Relaxed surfaces of Ce3P4O16 (P-1)

Miller indices refer to the conventional cell with roughly a = 9.7 Å, b = 9.7 Å, c = 6.4 Å, alpha = 80.4°, beta = 99.6°, gamma = 88.4°. A slab's termination, or an adsorbate's site, needn't be the most stable one. Unless it was free, the lattice is the bulk crystal's, which may come from another functional.

A (110) slab (12 Ce, 64 O and 16 P atoms), relaxed in r2SCAN+U with the first 48 atoms held:
92
Lattice="6.3321 0 0 -2.8509 13.1441 0 0 0 29.0415" pbc="T T F"
O 1.541 10.852 9.68
O 2.848 4.182 9.857
O 2.842 1.032 9.991
O 3.436 9.205 10.467
O -1.945 11.812 10.847
Ce 0.613 1.239 10.928
P 2.622 7.952 10.864
O 3.485 6.726 11.042
O -0.691 4.988 11.12
P 3.788 1.118 11.214
O 4.778 2.301 11.155
O 1.853 13.031 11.309
O -0.379 9.939 11.589
O 1.103 3.313 11.87
Ce 3.568 4.653 11.877
P -1.362 11.017 12.054
P 0.291 4.57 12.209
O 1.956 8.373 12.212
Ce 1.653 10.799 12.237
O 2.819 1.311 12.385
O 1.352 5.635 12.51
O 3.788 10.584 12.914
O -0.4 11.927 12.853
O 0.351 0.697 13.13
O -0.649 4.299 13.412
O -0.605 7.556 13.628
O 3.583 6.213 13.689
O 1.83 12.505 14.032
O 3.215 3.685 14.157
P 5.742 0.426 14.333
Ce 1.53 7.341 14.305
O 1.226 9.767 14.33
P 4.544 7.123 14.488
Ce 2.465 0.343 14.665
O 4.93 1.683 14.672
O 3.562 8.201 14.953
O 1.329 5.109 15.233
P 2.246 3.878 15.328
O 0.392 0.008 15.422
O 1.256 2.695 15.387
O -0.302 11.414 15.5
Ce 5.421 3.757 15.614
O -1.205 6.328 15.695
P 0.561 10.188 15.678
O -0.253 8.935 16.075
O 3.192 3.965 16.552
O 3.185 0.814 16.685
O 1.641 7.288 16.862
O 3.034 7.15 6.089
O 0.84 0.776 6.414
O -2.026 9.35 6.528
O -0.762 7.175 6.772
P 4.194 7.85 6.831
O 3.001 11.828 6.972
P 6.086 0.138 7.31
O 4.785 0.939 7.273
O 2.772 3.047 7.629
O 1.513 9.631 7.569
Ce 2.633 0.872 7.683
Ce 1.35 7.244 7.675
O -0.026 11.728 7.878
O 1.306 5.05 8.082
O 3.604 7.846 8.283
Ce 3.74 10.308 8.529
P 0.612 10.467 8.523
O 0.406 0.154 8.735
P 1.925 3.796 8.695
O -0.539 9.556 8.927
O 0.885 2.757 9.168
O 1.51 7.654 9.828
O 1.673 10.486 16.714
O 5.147 2.241 17.376
O 3.72 8.585 17.616
P 4.108 1.2 17.847
O -0.704 4.844 17.808
P 2.57 7.673 18.02
Ce -0.558 7.832 18.013
O -0.421 10.295 18.259
O 1.876 13.091 18.46
O 3.208 6.412 18.664
O 3.26 1.948 18.914
Ce 3.4 4.124 18.859
Ce 1.833 10.896 18.867
O 1.669 8.508 18.974
P -0.053 4.859 19.234
O 1.247 4.058 19.271
O 0.181 6.313 19.572
P -1.011 10.291 19.711
O 3.946 10.967 19.771
O -1.124 8.791 20.014
O 5.192 4.221 20.129
O 0.149 10.991 20.453

A (110) slab with H2O added as an adsorbate (12 Ce, 2 H, 65 O and 16 P atoms), relaxed in r2SCAN+U with the first 26 atoms held:
95
Lattice="6.3321 0 0 -2.8509 13.1441 0 0 0 29.0415" pbc="T T F"
O 3.034 7.15 6.089
O 0.84 0.776 6.414
O -2.026 9.35 6.528
O -0.762 7.175 6.771
P 4.194 7.85 6.831
O 3.001 11.828 6.972
P 6.086 0.138 7.309
O 4.785 0.939 7.273
O 2.772 3.047 7.629
O 1.513 9.631 7.568
Ce 2.633 0.872 7.683
Ce 1.35 7.244 7.674
O -0.026 11.728 7.878
O 1.306 5.05 8.082
O 3.604 7.846 8.283
Ce 3.74 10.308 8.529
P 0.612 10.467 8.522
O 0.406 0.154 8.735
P 1.925 3.796 8.695
O -0.539 9.556 8.927
O 0.885 2.757 9.168
O 1.541 10.852 9.68
O 1.51 7.654 9.828
O 2.848 4.182 9.857
O 2.842 1.032 9.99
O 3.436 9.205 10.467
O -1.857 11.837 10.807
Ce 0.598 1.247 10.903
P 2.636 7.93 10.852
O 4.79 2.345 11.048
O 3.515 6.711 11.022
O -0.664 4.992 11.082
P 3.83 1.151 11.202
O 1.929 13.089 11.234
O -0.304 9.95 11.635
O 1.097 3.284 11.853
Ce 3.571 4.664 11.88
P -1.289 11.059 12.016
Ce 1.753 10.783 12.149
P 0.297 4.558 12.181
O 1.98 8.344 12.201
O 2.902 1.354 12.384
O 1.369 5.603 12.503
O -0.321 11.978 12.813
O 3.858 10.639 12.888
O 0.411 0.731 13.137
O -0.663 4.275 13.372
O -0.585 7.519 13.579
O 3.599 6.154 13.704
O 1.872 12.569 13.998
O 3.179 3.623 14.157
O 1.406 9.862 14.224
P 5.805 0.452 14.342
Ce 1.53 7.38 14.318
P 4.568 7.101 14.461
Ce 2.528 0.282 14.639
O 5.026 1.726 14.711
O 3.584 8.217 14.828
O 1.258 5.05 15.195
P 2.226 3.864 15.32
O -2.414 13.126 15.426
O 1.277 2.666 15.517
O -0.244 11.331 15.462
Ce 5.459 3.78 15.605
P 0.767 10.216 15.596
O -1.18 6.352 15.683
O 0.18 8.827 15.954
O 3.188 4.068 16.53
O 3.302 0.704 16.649
O 1.863 10.594 16.616
O 1.805 7.022 16.892
O 5.094 2.302 17.444
O 3.902 8.432 17.458
O -0.662 4.917 17.762
P 4.145 1.146 17.855
Ce -0.39 7.665 17.921
P 2.763 7.55 17.974
O -0.27 10.14 18.139
O 2.002 13.065 18.444
O 3.438 6.376 18.706
Ce 1.973 10.858 18.778
O 3.246 1.807 18.926
Ce 3.478 4.007 18.862
O 1.861 8.461 18.862
O 1.296 3.866 18.978
P 0.068 4.749 19.138
O 0.439 6.161 19.569
P -0.866 10.151 19.585
O -2.243 10.823 19.645
O -0.97 8.653 19.912
O 5.355 4.109 20.067
O 0.275 10.874 20.337
H 2.077 5.667 20.866
O 2.777 5.022 21.07
H 3.501 5.527 21.457

A (110) slab with NH3 added as an adsorbate (12 Ce, 3 H, 1 N, 64 O and 16 P atoms), relaxed in r2SCAN+U with the first 26 atoms held:
96
Lattice="6.3321 0 0 -2.8509 13.1441 0 0 0 29.0415" pbc="T T F"
O 3.034 7.15 6.089
O 0.84 0.776 6.414
O -2.026 9.35 6.528
O -0.762 7.175 6.771
P 4.194 7.85 6.831
O 3.001 11.828 6.972
P 6.086 0.138 7.309
O 4.785 0.939 7.273
O 2.772 3.047 7.629
O 1.513 9.631 7.568
Ce 2.633 0.872 7.683
Ce 1.35 7.244 7.674
O -0.026 11.728 7.878
O 1.306 5.05 8.082
O 3.604 7.846 8.283
Ce 3.74 10.308 8.529
P 0.612 10.467 8.522
O 0.406 0.154 8.735
P 1.925 3.796 8.695
O -0.539 9.556 8.927
O 0.885 2.757 9.168
O 1.541 10.852 9.68
O 1.51 7.654 9.828
O 2.848 4.182 9.857
O 2.842 1.032 9.99
O 3.436 9.205 10.467
P 2.638 7.928 10.85
O -1.85 11.836 10.811
Ce 0.601 1.245 10.906
O 3.524 6.713 11.013
O 4.785 2.343 11.061
O -0.65 4.989 11.072
P 3.828 1.146 11.205
O 1.93 13.086 11.234
O -0.301 9.944 11.63
O 1.1 3.278 11.853
Ce 3.586 4.667 11.873
P -1.286 11.052 12.017
Ce 1.754 10.778 12.149
P 0.308 4.558 12.174
O 1.985 8.337 12.202
O 2.893 1.337 12.384
O 1.381 5.601 12.497
O -0.317 11.962 12.822
O 3.86 10.63 12.886
O 0.415 0.715 13.138
O -0.652 4.283 13.367
O -0.578 7.533 13.58
O 3.608 6.163 13.693
O 1.872 12.565 14.003
O 3.191 3.627 14.124
O 1.418 9.856 14.225
P 5.806 0.446 14.342
Ce 1.539 7.374 14.32
P 4.579 7.1 14.461
Ce 2.526 0.269 14.645
O 5.035 1.726 14.705
O 3.59 8.207 14.847
O 1.275 5.039 15.191
P 2.248 3.854 15.297
O -2.414 13.121 15.43
O 1.306 2.651 15.491
O -0.237 11.316 15.47
Ce 5.48 3.776 15.596
P 0.783 10.208 15.599
O -1.157 6.34 15.669
O 0.208 8.815 15.963
O 3.218 4.054 16.501
O 1.881 10.591 16.616
O 3.321 0.685 16.652
O 1.81 6.989 16.931
O 5.114 2.287 17.437
O 3.913 8.373 17.486
O -0.676 4.909 17.751
P 4.165 1.135 17.854
Ce -0.366 7.667 17.936
P 2.763 7.515 18.017
O -0.257 10.139 18.145
O 2.024 13.057 18.451
Ce 3.505 3.997 18.848
O 3.405 6.346 18.785
Ce 1.988 10.854 18.777
O 3.266 1.794 18.927
O 1.32 3.884 18.918
O 1.872 8.46 18.882
P 0.081 4.742 19.115
O 0.416 6.161 19.552
P -0.851 10.156 19.593
O -2.228 10.83 19.649
O -0.952 8.663 19.931
O 5.407 4.067 20.057
O 0.289 10.889 20.34
H 2.169 5.608 21.031
N 2.834 4.856 21.198
H 3.649 5.251 21.654
H 2.405 4.193 21.832

A (110) slab (12 Ce, 64 O and 16 P atoms), relaxed in r2SCAN+U with the first 26 atoms held:
92
Lattice="6.3321 0 0 -2.8509 13.1441 0 0 0 29.0415" pbc="T T F"
O 3.034 7.15 6.089
O 0.84 0.776 6.414
O -2.026 9.35 6.528
O -0.762 7.175 6.771
P 4.194 7.85 6.831
O 3.001 11.828 6.972
P 6.086 0.138 7.309
O 4.785 0.939 7.273
O 2.772 3.047 7.629
O 1.513 9.631 7.568
Ce 2.633 0.872 7.683
Ce 1.35 7.244 7.674
O -0.026 11.728 7.878
O 1.306 5.05 8.082
O 3.604 7.846 8.283
Ce 3.74 10.308 8.529
P 0.612 10.467 8.522
O 0.406 0.154 8.735
P 1.925 3.796 8.695
O -0.539 9.556 8.927
O 0.885 2.757 9.168
O 1.541 10.852 9.68
O 1.51 7.654 9.828
O 2.848 4.182 9.857
O 2.842 1.032 9.99
O 3.436 9.205 10.467
O -1.853 11.817 10.795
Ce 0.6 1.248 10.901
P 2.638 7.928 10.851
O 4.793 2.345 11.044
O 3.522 6.712 11.012
O -0.659 4.989 11.076
P 3.834 1.15 11.2
O 1.935 13.089 11.23
O -0.295 9.934 11.634
O 1.096 3.28 11.854
Ce 3.577 4.668 11.875
P -1.281 11.045 12.006
Ce 1.764 10.778 12.145
P 0.302 4.559 12.177
O 1.987 8.339 12.203
O 2.907 1.354 12.383
O 1.377 5.602 12.492
O -0.312 11.972 12.793
O 3.869 10.633 12.886
O 0.418 0.728 13.136
O -0.657 4.281 13.37
O -0.577 7.51 13.604
O 3.598 6.161 13.691
O 1.876 12.576 13.993
O 3.19 3.623 14.153
O 1.436 9.864 14.226
P 5.81 0.456 14.342
Ce 1.541 7.387 14.329
P 4.574 7.078 14.476
Ce 2.527 0.264 14.622
O 5.044 1.734 14.717
O 3.596 8.193 14.867
O 1.27 5.06 15.174
P 2.232 3.873 15.307
O -0.232 11.319 15.447
O -2.408 13.123 15.424
O 1.283 2.679 15.521
Ce 5.48 3.792 15.607
P 0.792 10.217 15.598
O -1.184 6.3 15.683
O 0.217 8.824 15.96
O 3.184 4.089 16.525
O 3.296 0.686 16.626
O 1.881 10.609 16.62
O 1.785 6.981 16.949
O 5.049 2.307 17.461
O 3.902 8.337 17.501
P 4.103 1.141 17.849
O -0.577 4.841 17.783
P 2.741 7.499 18.037
Ce -0.366 7.713 17.973
O -0.264 10.175 18.136
O 1.964 13.079 18.462
Ce 3.496 3.993 18.806
O 3.357 6.31 18.805
Ce 1.974 10.875 18.791
O 3.163 1.806 18.883
O 1.864 8.468 18.889
P 0.047 4.802 19.225
O 1.348 4.009 19.262
O 0.273 6.258 19.593
P -0.87 10.217 19.582
O -2.239 10.905 19.614
O -0.987 8.733 19.934
O 5.287 4.137 20.087
O 0.272 10.95 20.322
